Relaxed surfaces of TaGe (P213)

Miller indices refer to the conventional cell with roughly a = 5.1 Å. A slab's termination, or an adsorbate's site, needn't be the most stable one. Unless it was free, the lattice is the bulk crystal's, which may come from another functional.

A (100) slab (8 Ge and 8 Ta atoms), relaxed in RPBE:
16
Lattice="5.1681 0 0 0 5.1681 0 0 0 23.796" pbc="T T F"
Ge 1.761 2.173 7.412
Ta 4.29 3.077 7.728
Ge 4.682 0.407 8.435
Ta 2.033 4.638 8.603
Ta 3.181 2.028 10.006
Ge 0.547 3.098 10.16
Ta 0.569 0.568 11.15
Ge 3.109 4.685 11.099
Ta 4.599 3.152 12.646
Ge 2.059 2.101 12.697
Ge 4.622 0.514 13.636
Ta 1.987 4.612 13.79
Ta 3.135 2.054 15.193
Ge 0.486 2.991 15.361
Ta 0.878 0.493 16.068
Ge 3.407 4.757 16.384

A (100) slab with H added as an adsorbate (16 Ge, 1 H and 16 Ta atoms), relaxed in RPBE with the first 16 atoms held:
33
Lattice="5.1681 5.1681 0 -5.1681 5.1681 0 0 0 23.796" pbc="T T F"
Ge 1.761 2.173 6.162
Ge 1.761 7.341 6.162
Ta -0.878 3.077 6.478
Ta -0.878 8.245 6.478
Ge -0.486 5.575 7.185
Ge 4.682 5.575 7.185
Ta -3.135 4.638 7.353
Ta 2.033 4.638 7.353
Ta -1.987 2.028 8.756
Ta -1.987 7.196 8.756
Ge 0.547 3.098 8.91
Ge 0.547 8.266 8.91
Ge -2.059 4.685 9.849
Ge 3.109 4.685 9.849
Ta 0.569 0.568 9.9
Ta 0.569 5.736 9.9
Ta -0.576 3.148 11.369
Ge 2.054 7.272 11.445
Ta -0.559 8.335 11.398
Ge 2.076 2.09 11.467
Ge -0.564 5.69 12.383
Ge 4.626 5.674 12.392
Ta 1.981 4.616 12.536
Ta -3.198 4.595 12.568
Ta 3.118 7.18 13.939
Ge 0.428 3.01 13.998
Ta -2.074 7.15 14.034
Ge 0.46 8.147 14.143
Ta 0.872 5.641 14.829
Ta -4.308 5.705 14.867
Ge -1.733 4.575 15.064
Ge 3.398 4.732 15.147
H -3.083 6.952 15.681

A (100) slab with H added as an adsorbate (16 Ge, 1 H and 16 Ta atoms), relaxed in RPBE with the first 16 atoms held:
33
Lattice="5.1681 5.1681 0 -5.1681 5.1681 0 0 0 23.796" pbc="T T F"
Ge 1.761 2.173 6.162
Ge 1.761 7.341 6.162
Ta -0.878 3.077 6.478
Ta -0.878 8.245 6.478
Ge -0.486 5.575 7.185
Ge 4.682 5.575 7.185
Ta -3.135 4.638 7.353
Ta 2.033 4.638 7.353
Ta -1.987 2.028 8.756
Ta -1.987 7.196 8.756
Ge 0.547 3.098 8.91
Ge 0.547 8.266 8.91
Ge -2.059 4.685 9.849
Ge 3.109 4.685 9.849
Ta 0.569 0.568 9.9
Ta 0.569 5.736 9.9
Ge 2.057 2.118 11.439
Ta -0.567 3.148 11.412
Ge 2.06 7.261 11.447
Ta -0.566 8.323 11.394
Ge -0.544 5.682 12.374
Ge 4.633 5.687 12.399
Ta -3.161 4.629 12.532
Ta 1.972 4.615 12.557
Ta -2.028 2.081 13.921
Ta -1.992 7.235 13.922
Ge 0.495 3.01 14.143
Ge 0.531 8.185 14.088
Ta -4.23 5.664 14.811
Ta 0.811 5.726 14.837
Ge 3.382 4.754 15.017
Ge -1.749 4.787 15.175
H 1.784 4.713 16.115
